Relaxed structures from a DFT study of Ti(OtBu)4 adsorbed on bare Cu(111)

They can include metastable forms and reference structures, such as a clean host or a free molecule. Learned potentials proposed many of the starting structures, and made any amorphous part.

A slab (C16Cu108H36O4Ti), relaxed in r2SCAN+rVV10 with the first 54 atoms held:
165
Lattice="13.0813 0 0 -6.5407 11.3288 0 0 0 30" pbc="T T F"
Cu 2.907 0 5
Cu 7.267 0 5
Cu 11.628 0 5
Cu 0.727 1.259 5
Cu 5.087 1.259 5
Cu 9.448 1.259 5
Cu -1.454 2.518 5
Cu 2.907 2.518 5
Cu 7.267 2.518 5
Cu 0.727 3.776 5
Cu 5.087 3.776 5
Cu 9.448 3.776 5
Cu -1.454 5.035 5
Cu 2.907 5.035 5
Cu 7.267 5.035 5
Cu -3.634 6.294 5
Cu 0.727 6.294 5
Cu 5.087 6.294 5
Cu -1.454 7.553 5
Cu 2.907 7.553 5
Cu 7.267 7.553 5
Cu -3.634 8.811 5
Cu 0.727 8.811 5
Cu 5.087 8.811 5
Cu -5.814 10.07 5
Cu -1.454 10.07 5
Cu 2.907 10.07 5
Cu 1.454 0 7.056
Cu 5.814 0 7.056
Cu 10.174 0 7.056
Cu -0.727 1.259 7.056
Cu 3.634 1.259 7.056
Cu 7.994 1.259 7.056
Cu 1.454 2.518 7.056
Cu 5.814 2.518 7.056
Cu 10.174 2.518 7.056
Cu -0.727 3.776 7.056
Cu 3.634 3.776 7.056
Cu 7.994 3.776 7.056
Cu -2.907 5.035 7.056
Cu 1.454 5.035 7.056
Cu 5.814 5.035 7.056
Cu -0.727 6.294 7.056
Cu 3.634 6.294 7.056
Cu 7.994 6.294 7.056
Cu -2.907 7.553 7.056
Cu 1.454 7.553 7.056
Cu 5.814 7.553 7.056
Cu -5.087 8.811 7.056
Cu -0.727 8.811 7.056
Cu 3.634 8.811 7.056
Cu -2.907 10.07 7.056
Cu 1.454 10.07 7.056
Cu 5.814 10.07 7.056
Cu 2.172 1.246 9.096
Cu 6.531 1.246 9.097
Cu 10.892 1.249 9.098
Cu -0.009 2.506 9.098
Cu 4.351 2.503 9.1
Cu 8.712 2.506 9.097
Cu 2.171 3.761 9.098
Cu 6.532 3.763 9.103
Cu 10.894 3.764 9.099
Cu -0.008 5.02 9.098
Cu 4.351 5.02 9.1
Cu 8.713 5.021 9.099
Cu -2.185 6.28 9.098
Cu 2.171 6.28 9.1
Cu 6.533 6.279 9.098
Cu -0.007 7.538 9.097
Cu 4.351 7.54 9.099
Cu 8.715 7.54 9.101
Cu -2.186 8.798 9.102
Cu 2.173 8.799 9.104
Cu 6.534 8.8 9.099
Cu -4.367 10.057 9.104
Cu -0.007 10.059 9.097
Cu 4.352 10.058 9.102
Cu -2.186 11.316 9.097
Cu 2.172 11.318 9.102
Cu 6.534 11.317 9.099
Cu 0.716 1.246 11.134
Cu 5.076 1.239 11.142
Cu 9.434 1.245 11.137
Cu 2.893 2.497 11.14
Cu 7.256 2.494 11.135
Cu 11.617 2.5 11.141
Cu 0.714 3.757 11.141
Cu 5.073 3.753 11.137
Cu 9.439 3.755 11.137
Cu -1.465 5.014 11.141
Cu 2.89 5.011 11.132
Cu 7.258 5.014 11.138
Cu 0.71 6.271 11.135
Cu 5.074 6.274 11.13
Cu 9.442 6.272 11.132
Cu -1.462 7.531 11.138
Cu 2.893 7.529 11.138
Cu 7.255 7.531 11.129
Cu -3.642 8.791 11.14
Cu 0.707 8.794 11.131
Cu 5.076 8.79 11.134
Cu -1.464 10.053 11.139
Cu 2.894 10.055 11.139
Cu 7.254 10.054 11.139
Cu -3.641 11.316 11.131
Cu 0.711 11.311 11.139
Cu 5.075 11.317 11.13
H 2.93 7.496 13.525
H 6.96 9.819 13.548
H 3.493 9.972 13.505
H -4.043 8.37 13.612
H 7.106 5.834 13.744
H 4.689 5.125 13.839
H 5.184 3.423 13.939
H 7.677 4.158 13.9
H -3.051 9.745 14.143
H -5.163 11.231 14.052
H 1.384 7.825 14.336
H 1.95 10.34 14.305
C -5.741 10.376 14.415
C 4.965 4.32 14.528
C 7.369 5.047 14.461
C 2.446 7.626 14.503
C -3.69 8.927 14.489
C 2.996 10.077 14.478
H 6.476 10.743 14.973
H 3.485 10.894 15.014
H 8.217 5.402 15.05
H 2.551 6.688 15.052
H -3.094 8.247 15.1
H 4.108 4.112 15.173
C 3.12 8.769 15.253
C -4.884 9.455 15.276
C 6.176 4.734 15.358
O 4.501 8.467 15.355
O 7.416 8.335 15.657
H 6.791 2.72 15.861
O 5.825 5.903 16.08
Ti 5.849 7.693 16.271
H -3.812 11.044 16.289
C 6.533 3.651 16.371
C -4.423 10.175 16.541
H 1.474 9.177 16.602
C 2.533 8.918 16.654
H 5.688 3.464 17.035
H 7.387 3.967 16.973
H -5.288 10.508 17.118
H 2.637 7.982 17.207
H -3.833 9.498 17.162
H 3.062 9.699 17.202
O 5.649 8.088 18.014
H 5.874 5.605 18.91
H 7.888 7.119 19.035
H 4.271 6.233 19.312
C 5.84 7.715 19.37
H 7.694 8.816 19.498
C 5.332 6.29 19.562
C 7.332 7.803 19.679
H 3.988 8.649 19.964
H 5.399 9.716 20.048
C 5.047 8.698 20.224
H 5.463 5.969 20.598
H 7.531 7.54 20.719
H 5.157 8.468 21.285

A slab (C16Cu108H36O4Ti), relaxed in r2SCAN+rVV10 with the first 54 atoms held:
165
Lattice="13.0813 0 0 -6.5407 11.3288 0 0 0 30" pbc="T T F"
Cu 2.907 0 5
Cu 7.267 0 5
Cu 11.628 0 5
Cu 0.727 1.259 5
Cu 5.087 1.259 5
Cu 9.448 1.259 5
Cu -1.454 2.518 5
Cu 2.907 2.518 5
Cu 7.267 2.518 5
Cu 0.727 3.776 5
Cu 5.087 3.776 5
Cu 9.448 3.776 5
Cu -1.454 5.035 5
Cu 2.907 5.035 5
Cu 7.267 5.035 5
Cu -3.634 6.294 5
Cu 0.727 6.294 5
Cu 5.087 6.294 5
Cu -1.454 7.553 5
Cu 2.907 7.553 5
Cu 7.267 7.553 5
Cu -3.634 8.811 5
Cu 0.727 8.811 5
Cu 5.087 8.811 5
Cu -5.814 10.07 5
Cu -1.454 10.07 5
Cu 2.907 10.07 5
Cu 1.454 0 7.056
Cu 5.814 0 7.056
Cu 10.174 0 7.056
Cu -0.727 1.259 7.056
Cu 3.634 1.259 7.056
Cu 7.994 1.259 7.056
Cu 1.454 2.518 7.056
Cu 5.814 2.518 7.056
Cu 10.174 2.518 7.056
Cu -0.727 3.776 7.056
Cu 3.634 3.776 7.056
Cu 7.994 3.776 7.056
Cu -2.907 5.035 7.056
Cu 1.454 5.035 7.056
Cu 5.814 5.035 7.056
Cu -0.727 6.294 7.056
Cu 3.634 6.294 7.056
Cu 7.994 6.294 7.056
Cu -2.907 7.553 7.056
Cu 1.454 7.553 7.056
Cu 5.814 7.553 7.056
Cu -5.087 8.811 7.056
Cu -0.727 8.811 7.056
Cu 3.634 8.811 7.056
Cu -2.907 10.07 7.056
Cu 1.454 10.07 7.056
Cu 5.814 10.07 7.056
Cu 2.175 1.246 9.103
Cu 6.537 1.245 9.097
Cu 10.893 1.243 9.102
Cu -0.007 2.505 9.097
Cu 4.354 2.505 9.102
Cu 8.713 2.503 9.099
Cu 2.174 3.764 9.101
Cu 6.535 3.764 9.098
Cu 10.893 3.764 9.099
Cu -0.008 5.024 9.103
Cu 4.356 5.022 9.098
Cu 8.712 5.024 9.098
Cu -2.189 6.282 9.101
Cu 2.173 6.282 9.099
Cu 6.533 6.28 9.1
Cu -0.007 7.54 9.102
Cu 4.353 7.538 9.097
Cu 8.711 7.54 9.098
Cu -2.189 8.801 9.097
Cu 2.172 8.797 9.097
Cu 6.532 8.796 9.098
Cu -4.367 10.057 9.1
Cu -0.006 10.057 9.097
Cu 4.353 10.055 9.101
Cu -2.187 11.315 9.102
Cu 2.173 11.314 9.1
Cu 6.533 11.314 9.099
Cu 0.713 1.239 11.132
Cu 5.084 1.238 11.131
Cu 9.432 1.238 11.136
Cu 2.899 2.5 11.14
Cu 7.254 2.498 11.139
Cu 11.617 2.499 11.13
Cu 0.715 3.754 11.136
Cu 5.082 3.76 11.136
Cu 9.431 3.759 11.13
Cu -1.469 5.017 11.138
Cu 2.902 5.019 11.13
Cu 7.256 5.016 11.142
Cu 0.719 6.277 11.137
Cu 5.077 6.275 11.141
Cu 9.431 6.276 11.136
Cu -1.465 7.539 11.133
Cu 2.9 7.537 11.137
Cu 7.255 7.532 11.141
Cu -3.644 8.787 11.136
Cu 0.717 8.795 11.14
Cu 5.076 8.787 11.137
Cu -1.46 10.048 11.138
Cu 2.893 10.047 11.135
Cu 7.256 10.044 11.131
Cu -3.644 11.305 11.138
Cu 0.715 11.307 11.141
Cu 5.077 11.305 11.138
H 2.41 0.027 13.535
H -1.456 4.966 13.521
H 0.988 5.649 13.516
H 2.676 2.552 13.556
H 12.204 0.365 13.766
H 10.51 2.239 13.806
H 9.196 1.048 13.883
H 4.403 10.45 13.916
H 4.344 2.362 14.145
H -2.486 11.129 14.17
H -1.903 6.458 14.372
H 0.58 7.16 14.358
C 9.891 1.644 14.485
C 3.3 2.457 14.455
C -1.572 5.426 14.511
C 0.845 6.109 14.503
C 5.055 11.125 14.479
C -3.529 11.29 14.452
H 3.183 3.376 15.034
H -2.346 4.871 15.047
H 1.796 6.053 15.037
H -3.883 10.427 15.019
H 9.311 2.328 15.109
H 5.732 10.528 15.093
C 10.774 0.746 15.345
C 2.847 1.243 15.261
O 0.148 3.997 15.324
C -0.245 5.358 15.259
O 1.467 1.384 15.549
H 2.677 10.652 15.833
O 11.659 1.58 16.076
Ti 0.158 2.431 16.218
H 4.685 1.05 16.396
C 3.393 11.294 16.35
C 3.613 1.152 16.578
C -0.395 5.906 16.675
H -0.661 6.965 16.651
H 9.385 0.653 16.996
H 4.035 10.668 16.973
H 3.271 0.287 17.149
H 3.441 2.05 17.174
H -1.177 5.362 17.209
H 0.54 5.788 17.225
O 0.466 2.775 17.959
H 12.638 0.377 18.656
H 11.081 2.348 18.785
H 1.254 0.554 19.136
C 0.099 2.372 19.275
C 0.232 0.855 19.369
H -1.425 3.892 19.441
C -1.341 2.807 19.524
H 2.083 2.764 20.029
H 0.981 4.147 20.129
C 1.055 3.064 20.24
H -0.016 0.503 20.372
H 11.411 2.509 20.521
H 0.82 2.801 21.273

A slab (C16Cu108H36O4Ti), relaxed in r2SCAN+rVV10 with the first 54 atoms held:
165
Lattice="13.0813 0 0 -6.5407 11.3288 0 0 0 30" pbc="T T F"
Cu 2.907 0 5
Cu 7.267 0 5
Cu 11.628 0 5
Cu 0.727 1.259 5
Cu 5.087 1.259 5
Cu 9.448 1.259 5
Cu -1.454 2.518 5
Cu 2.907 2.518 5
Cu 7.267 2.518 5
Cu 0.727 3.776 5
Cu 5.087 3.776 5
Cu 9.448 3.776 5
Cu -1.454 5.035 5
Cu 2.907 5.035 5
Cu 7.267 5.035 5
Cu -3.634 6.294 5
Cu 0.727 6.294 5
Cu 5.087 6.294 5
Cu -1.454 7.553 5
Cu 2.907 7.553 5
Cu 7.267 7.553 5
Cu -3.634 8.811 5
Cu 0.727 8.811 5
Cu 5.087 8.811 5
Cu -5.814 10.07 5
Cu -1.454 10.07 5
Cu 2.907 10.07 5
Cu 1.454 0 7.056
Cu 5.814 0 7.056
Cu 10.174 0 7.056
Cu -0.727 1.259 7.056
Cu 3.634 1.259 7.056
Cu 7.994 1.259 7.056
Cu 1.454 2.518 7.056
Cu 5.814 2.518 7.056
Cu 10.174 2.518 7.056
Cu -0.727 3.776 7.056
Cu 3.634 3.776 7.056
Cu 7.994 3.776 7.056
Cu -2.907 5.035 7.056
Cu 1.454 5.035 7.056
Cu 5.814 5.035 7.056
Cu -0.727 6.294 7.056
Cu 3.634 6.294 7.056
Cu 7.994 6.294 7.056
Cu -2.907 7.553 7.056
Cu 1.454 7.553 7.056
Cu 5.814 7.553 7.056
Cu -5.087 8.811 7.056
Cu -0.727 8.811 7.056
Cu 3.634 8.811 7.056
Cu -2.907 10.07 7.056
Cu 1.454 10.07 7.056
Cu 5.814 10.07 7.056
Cu 2.172 1.246 9.102
Cu 6.535 1.245 9.098
Cu 10.893 1.248 9.098
Cu -0.009 2.507 9.099
Cu 4.352 2.503 9.098
Cu 8.712 2.503 9.099
Cu 2.171 3.764 9.098
Cu 6.532 3.761 9.098
Cu 10.893 3.764 9.099
Cu -0.006 5.022 9.098
Cu 4.352 5.02 9.1
Cu 8.714 5.021 9.099
Cu -2.187 6.281 9.102
Cu 2.173 6.279 9.098
Cu 6.533 6.28 9.1
Cu -0.004 7.539 9.1
Cu 4.354 7.538 9.103
Cu 8.715 7.538 9.099
Cu -2.186 8.799 9.1
Cu 2.175 8.799 9.098
Cu 6.532 8.798 9.1
Cu -4.367 10.059 9.099
Cu -0.004 10.057 9.098
Cu 4.352 10.057 9.1
Cu -2.186 11.317 9.098
Cu 2.173 11.317 9.099
Cu 6.533 11.317 9.1
Cu 0.713 1.245 11.133
Cu 5.081 1.243 11.134
Cu 9.435 1.239 11.141
Cu 2.897 2.504 11.134
Cu 7.257 2.497 11.141
Cu 11.616 2.499 11.14
Cu 0.717 3.758 11.143
Cu 5.076 3.753 11.138
Cu 9.437 3.752 11.136
Cu -1.46 5.012 11.134
Cu 2.895 5.015 11.141
Cu 7.257 5.009 11.132
Cu 0.718 6.272 11.141
Cu 5.075 6.269 11.135
Cu 9.436 6.271 11.137
Cu -1.458 7.533 11.134
Cu 2.891 7.53 11.134
Cu 7.259 7.534 11.134
Cu -3.645 8.793 11.132
Cu 0.719 8.793 11.138
Cu 5.074 8.793 11.137
Cu -1.458 10.055 11.13
Cu 2.892 10.053 11.136
Cu 7.257 10.05 11.135
Cu -3.641 11.31 11.135
Cu 0.717 11.311 11.141
Cu 5.071 11.313 11.132
H 6.148 6.423 13.564
H 5.115 8.745 13.554
H -1.241 7.715 13.739
H -3.342 11.162 13.671
H -2.63 5.501 13.772
H -2.781 8.595 13.842
H -5.839 10.74 13.751
H 8.968 6.472 13.911
H 0.447 1.159 13.953
H 2.997 1.572 13.967
H 3.651 8.063 14.293
H 4.726 5.733 14.37
C -1.986 8.126 14.432
C 0.618 0.218 14.487
C 3.099 0.597 14.452
C -3.309 5.991 14.479
C 5.687 6.227 14.539
C 4.628 8.502 14.508
H 4.016 0.594 15.046
H -1.508 8.899 15.037
H 12.83 0.012 15.115
H 9.328 5.225 15.118
H 6.341 5.549 15.091
H 4.484 9.436 15.056
C 1.888 0.291 15.327
C -2.564 7.026 15.317
C 5.508 7.538 15.296
O 6.788 8.137 15.426
H -0.728 5.89 15.48
O -4.433 10.362 15.936
H 1.583 2.327 16.005
C -1.461 6.363 16.136
O -3.483 7.611 16.222
C 1.745 1.334 16.431
Ti -4.911 8.699 16.431
H 3.932 6.841 16.607
C 4.926 7.286 16.684
H -1.887 5.604 16.793
H -0.952 7.108 16.75
H 2.647 1.358 17.044
H 0.896 1.086 17.072
H 5.571 6.609 17.246
H 4.851 8.223 17.238
O 7.702 8.678 18.167
H -3.305 10.118 18.989
H -3.156 7.596 19.092
H -4.819 10.93 19.411
C -4.917 8.775 19.508
H 8.536 6.654 19.649
C -4.165 10.094 19.661
C -4 7.589 19.785
H 6.277 9.578 20.18
H 6.385 7.812 20.255
C 6.937 8.741 20.41
H -3.809 10.221 20.686
H -3.617 7.625 20.807
H 7.227 8.803 21.461

A slab (C16Cu108H36O4Ti), relaxed in r2SCAN+rVV10 with the first 54 atoms held:
165
Lattice="13.0813 0 0 -6.5407 11.3288 0 0 0 30" pbc="T T F"
Cu 2.907 0 5
Cu 7.267 0 5
Cu 11.628 0 5
Cu 0.727 1.259 5
Cu 5.087 1.259 5
Cu 9.448 1.259 5
Cu -1.454 2.518 5
Cu 2.907 2.518 5
Cu 7.267 2.518 5
Cu 0.727 3.776 5
Cu 5.087 3.776 5
Cu 9.448 3.776 5
Cu -1.454 5.035 5
Cu 2.907 5.035 5
Cu 7.267 5.035 5
Cu -3.634 6.294 5
Cu 0.727 6.294 5
Cu 5.087 6.294 5
Cu -1.454 7.553 5
Cu 2.907 7.553 5
Cu 7.267 7.553 5
Cu -3.634 8.811 5
Cu 0.727 8.811 5
Cu 5.087 8.811 5
Cu -5.814 10.07 5
Cu -1.454 10.07 5
Cu 2.907 10.07 5
Cu 1.454 0 7.056
Cu 5.814 0 7.056
Cu 10.174 0 7.056
Cu -0.727 1.259 7.056
Cu 3.634 1.259 7.056
Cu 7.994 1.259 7.056
Cu 1.454 2.518 7.056
Cu 5.814 2.518 7.056
Cu 10.174 2.518 7.056
Cu -0.727 3.776 7.056
Cu 3.634 3.776 7.056
Cu 7.994 3.776 7.056
Cu -2.907 5.035 7.056
Cu 1.454 5.035 7.056
Cu 5.814 5.035 7.056
Cu -0.727 6.294 7.056
Cu 3.634 6.294 7.056
Cu 7.994 6.294 7.056
Cu -2.907 7.553 7.056
Cu 1.454 7.553 7.056
Cu 5.814 7.553 7.056
Cu -5.087 8.811 7.056
Cu -0.727 8.811 7.056
Cu 3.634 8.811 7.056
Cu -2.907 10.07 7.056
Cu 1.454 10.07 7.056
Cu 5.814 10.07 7.056
Cu 2.174 1.245 9.1
Cu 6.535 1.245 9.099
Cu 10.892 1.245 9.1
Cu -0.008 2.504 9.097
Cu 4.355 2.504 9.101
Cu 8.713 2.504 9.098
Cu 2.175 3.763 9.101
Cu 6.536 3.764 9.098
Cu 10.892 3.765 9.102
Cu -0.007 5.024 9.099
Cu 4.355 5.022 9.1
Cu 8.712 5.023 9.099
Cu -2.188 6.283 9.101
Cu 2.173 6.281 9.097
Cu 6.533 6.281 9.1
Cu -0.008 7.542 9.097
Cu 4.352 7.537 9.098
Cu 8.711 7.541 9.098
Cu -2.189 8.8 9.098
Cu 2.171 8.796 9.098
Cu 6.532 8.796 9.1
Cu -4.368 10.057 9.098
Cu -0.007 10.057 9.101
Cu 4.352 10.055 9.1
Cu -2.185 11.315 9.098
Cu 2.171 11.313 9.098
Cu 6.532 11.314 9.102
Cu 0.715 1.24 11.133
Cu 5.082 1.235 11.134
Cu 9.431 1.237 11.131
Cu 2.899 2.495 11.137
Cu 7.254 2.498 11.139
Cu 11.618 2.497 11.134
Cu 0.715 3.756 11.132
Cu 5.081 3.76 11.133
Cu 9.43 3.757 11.133
Cu -1.463 5.019 11.136
Cu 2.899 5.021 11.133
Cu 7.255 5.016 11.143
Cu 0.717 6.281 11.129
Cu 5.077 6.275 11.142
Cu 9.431 6.276 11.133
Cu -1.464 7.539 11.134
Cu 2.897 7.535 11.139
Cu 7.255 7.531 11.143
Cu -3.644 8.789 11.139
Cu 0.715 8.792 11.141
Cu 5.075 8.786 11.133
Cu 2.89 10.047 11.134
Cu 7.258 10.044 11.133
Cu -1.464 10.05 11.141
Cu -3.64 11.305 11.13
Cu 0.715 11.308 11.142
Cu 5.071 11.308 11.136
H 11.344 0.134 13.648
H 0.762 0.444 13.726
H 2.963 2.17 13.66
H 1.479 4.201 13.705
H -0.991 5.031 13.707
H 10.979 2.785 13.812
H -2.548 5.87 13.873
H 4.401 3.158 13.999
H 9.381 3.543 13.963
H 2.875 5.25 14.024
H 4.942 9.72 13.963
H -5.568 10.029 13.984
C -1.716 5.427 14.428
C 4.87 10.703 14.437
C 3.578 2.604 14.459
C 10.249 3.182 14.526
C 2.103 4.635 14.496
C -5.717 10.989 14.489
H 3.992 1.784 15.049
H -1.225 6.213 15.006
H 3.95 10.744 15.024
H 1.47 5.276 15.113
H -4.847 11.196 15.117
H 9.931 2.362 15.174
C 2.724 3.52 15.331
C -2.209 4.31 15.341
C 6.084 10.974 15.319
O 12.446 0.92 15.909
O 1.686 2.734 15.886
H 9.003 5.274 15.852
O -1.088 3.804 16.047
H 6.315 8.938 16.027
H 4.374 4.701 16.093
C 9.875 4.855 16.358
C 6.177 9.94 16.438
Ti 0.026 2.475 16.528
C 3.55 4.097 16.477
H 9.541 4.058 17.025
H -2.74 5.639 16.958
H 5.263 9.95 17.034
H 3.959 3.29 17.087
H 2.921 4.724 17.112
H 7.021 10.17 17.091
O 0.125 2.42 18.333
H 10.566 2 18.376
H 11.427 0.562 18.943
H -1.637 4.294 18.936
C 11.135 1.579 19.209
C -0.707 2.427 19.486
C -1.096 3.871 19.784
H -0.201 4.471 19.956
H 10.485 1.54 20.086
H 0.399 0.811 20.394
C 0.107 1.834 20.631
H -1.731 3.929 20.67
H 1.011 2.424 20.79
H -0.474 1.827 21.556

The free adsorbate (C16H36O4Ti), relaxed in r2SCAN+rVV10:
57
C16H36O4Ti
Ti 0.18 0.175 -0.161
C -1.154 3.327 0.276
C -0.469 3.028 -1.055
C -1.499 2.872 -2.169
C 0.543 4.115 -1.398
O 0.246 1.806 -0.94
H -1.869 2.536 0.517
H -0.413 3.378 1.075
H -1.692 4.277 0.234
H -1.001 2.628 -3.109
H -2.191 2.064 -1.925
H -2.071 3.792 -2.305
H 1.288 4.197 -0.606
H 0.05 5.082 -1.516
H 1.055 3.868 -2.329
C -1.209 0.441 3.191
C 0.19 -0.089 2.89
C 0.203 -1.615 2.904
C 1.208 0.469 3.878
O 0.571 0.358 1.595
H -1.915 0.074 2.445
H -1.543 0.117 4.179
H -1.211 1.532 3.164
H -0.511 -2.001 2.173
H -0.068 -2 3.889
H 1.197 -1.984 2.647
H 0.965 0.166 4.898
H 2.207 0.104 3.634
H 1.218 1.559 3.83
C 3.496 0.008 -1.603
C 2.748 -1.243 -1.152
C 3.308 -1.767 0.166
C 2.792 -2.321 -2.229
O 1.385 -0.9 -0.954
H 4.547 -0.217 -1.799
H 3.047 0.406 -2.514
H 3.443 0.778 -0.831
H 2.754 -2.653 0.481
H 3.213 -1.005 0.942
H 4.362 -2.033 0.062
H 2.218 -3.193 -1.911
H 2.361 -1.943 -3.157
H 3.82 -2.633 -2.423
C -3.351 -1.859 0.287
C -2.322 -1.559 -0.798
C -3.003 -1.028 -2.056
C -1.488 -2.795 -1.115
O -1.467 -0.536 -0.303
H -2.855 -2.219 1.19
H -3.908 -0.954 0.536
H -4.055 -2.622 -0.049
H -3.582 -0.134 -1.821
H -3.676 -1.777 -2.477
H -2.255 -0.77 -2.807
H -2.121 -3.599 -1.498
H -0.982 -3.151 -0.215
H -0.728 -2.559 -1.861

A slab (C16Cu108H36O4Ti), relaxed in rev-vdW-DF2 with the first 54 atoms held:
165
Lattice="13.2553 0 0 -6.6277 11.4794 0 0 0 30.399" pbc="T T F"
Cu 2.946 0 5.066
Cu 7.364 0 5.066
Cu 11.783 0 5.066
Cu 0.737 1.276 5.066
Cu 5.155 1.276 5.066
Cu 9.574 1.276 5.066
Cu -1.473 2.551 5.066
Cu 2.946 2.551 5.066
Cu 7.364 2.551 5.066
Cu 0.737 3.826 5.066
Cu 5.155 3.826 5.066
Cu 9.574 3.826 5.066
Cu -1.473 5.102 5.066
Cu 2.946 5.102 5.066
Cu 7.364 5.102 5.066
Cu -3.682 6.378 5.066
Cu 0.737 6.378 5.066
Cu 5.155 6.378 5.066
Cu -1.473 7.654 5.066
Cu 2.946 7.654 5.066
Cu 7.364 7.654 5.066
Cu -3.682 8.928 5.066
Cu 0.737 8.928 5.066
Cu 5.155 8.928 5.066
Cu -5.891 10.204 5.066
Cu -1.473 10.204 5.066
Cu 2.946 10.204 5.066
Cu 1.473 0 7.15
Cu 5.891 0 7.15
Cu 10.309 0 7.15
Cu -0.737 1.276 7.15
Cu 3.682 1.276 7.15
Cu 8.1 1.276 7.15
Cu 1.473 2.551 7.15
Cu 5.891 2.551 7.15
Cu 10.309 2.551 7.15
Cu -0.737 3.826 7.15
Cu 3.682 3.826 7.15
Cu 8.1 3.826 7.15
Cu -2.946 5.102 7.15
Cu 1.473 5.102 7.15
Cu 5.891 5.102 7.15
Cu -0.737 6.378 7.15
Cu 3.682 6.378 7.15
Cu 8.1 6.378 7.15
Cu -2.946 7.654 7.15
Cu 1.473 7.654 7.15
Cu 5.891 7.654 7.15
Cu -5.155 8.928 7.15
Cu -0.737 8.928 7.15
Cu 3.682 8.928 7.15
Cu -2.946 10.204 7.15
Cu 1.473 10.204 7.15
Cu 5.891 10.204 7.15
Cu 2.2 1.258 9.221
Cu 6.619 1.257 9.218
Cu 11.035 1.257 9.219
Cu -0.01 2.533 9.218
Cu 4.409 2.534 9.22
Cu 8.825 2.533 9.218
Cu 2.199 3.809 9.22
Cu 6.618 3.809 9.219
Cu 11.035 3.809 9.219
Cu -0.011 5.085 9.22
Cu 4.41 5.084 9.219
Cu 8.825 5.085 9.218
Cu -2.221 6.361 9.22
Cu 2.2 6.36 9.218
Cu 6.617 6.359 9.22
Cu -0.01 7.636 9.22
Cu 4.408 7.634 9.218
Cu 8.825 7.635 9.218
Cu -2.22 8.912 9.218
Cu 2.198 8.909 9.218
Cu 6.616 8.909 9.219
Cu -4.429 10.185 9.218
Cu -0.01 10.186 9.218
Cu 4.407 10.185 9.219
Cu -2.219 11.461 9.22
Cu 2.198 11.46 9.219
Cu 6.618 11.461 9.219
Cu 0.718 1.248 11.287
Cu 5.143 1.247 11.284
Cu 9.554 1.247 11.282
Cu 2.93 2.525 11.287
Cu 7.346 2.523 11.289
Cu 11.766 2.524 11.284
Cu 0.72 3.797 11.288
Cu 5.141 3.801 11.288
Cu 9.553 3.8 11.282
Cu -1.492 5.075 11.286
Cu 2.932 5.076 11.284
Cu 7.347 5.075 11.291
Cu 5.139 6.35 11.291
Cu 0.722 6.352 11.284
Cu 9.553 6.351 11.286
Cu -1.489 7.629 11.285
Cu 2.931 7.627 11.29
Cu 7.347 7.625 11.291
Cu -3.698 8.898 11.287
Cu 0.721 8.902 11.292
Cu 5.138 8.898 11.287
Cu -1.487 10.175 11.29
Cu 2.927 10.175 11.286
Cu 7.347 10.173 11.284
Cu -3.698 11.45 11.284
Cu 0.72 11.451 11.292
Cu 5.139 11.45 11.284
H -1.597 5.124 13.836
H -4.239 11.458 13.84
H 2.774 2.497 13.876
H 0.912 5.554 13.868
H 12.193 0.174 14.113
H 10.632 2.181 14.116
H 9.212 1.097 14.202
H 4.196 10.509 14.245
H 4.383 2.243 14.615
H -2.658 11.152 14.617
H -1.908 6.635 14.739
C 9.961 1.64 14.803
C 3.312 2.381 14.833
C -1.677 5.563 14.846
H 0.656 7.083 14.759
C 4.896 11.136 14.821
C -3.72 11.37 14.811
C 0.808 5.998 14.873
H 9.437 2.38 15.427
H 3.184 3.313 15.406
H -2.512 5.069 15.366
H 1.748 5.828 15.42
H -4.164 10.524 15.356
H 5.514 10.482 15.454
C 2.743 1.188 15.607
C -0.367 5.348 15.609
C 10.766 0.674 15.677
O -0.121 3.947 15.658
O 1.347 1.397 15.788
H 2.467 10.844 16.159
O 11.713 1.438 16.418
Ti 0.005 2.365 16.529
C 3.228 11.444 16.682
H 4.491 0.907 16.878
C 3.407 1.066 16.982
C -0.477 5.893 17.037
H -0.637 6.981 17.026
H 9.345 0.701 17.319
H 3.819 10.775 17.325
H 2.979 0.216 17.534
H 3.238 1.981 17.569
H -1.321 5.419 17.56
H 0.444 5.675 17.598
O 0.351 2.674 18.277
H 12.689 0.304 19.092
H 11.106 2.277 19.085
H 1.129 0.52 19.611
C -0.045 2.347 19.612
H -1.589 3.873 19.661
C 0.092 0.833 19.798
C -1.498 2.788 19.81
H 1.933 2.797 20.383
H 0.811 4.184 20.387
C 0.891 3.101 20.558
H -0.184 0.537 20.821
H 11.41 2.546 20.826
H 0.637 2.893 21.608
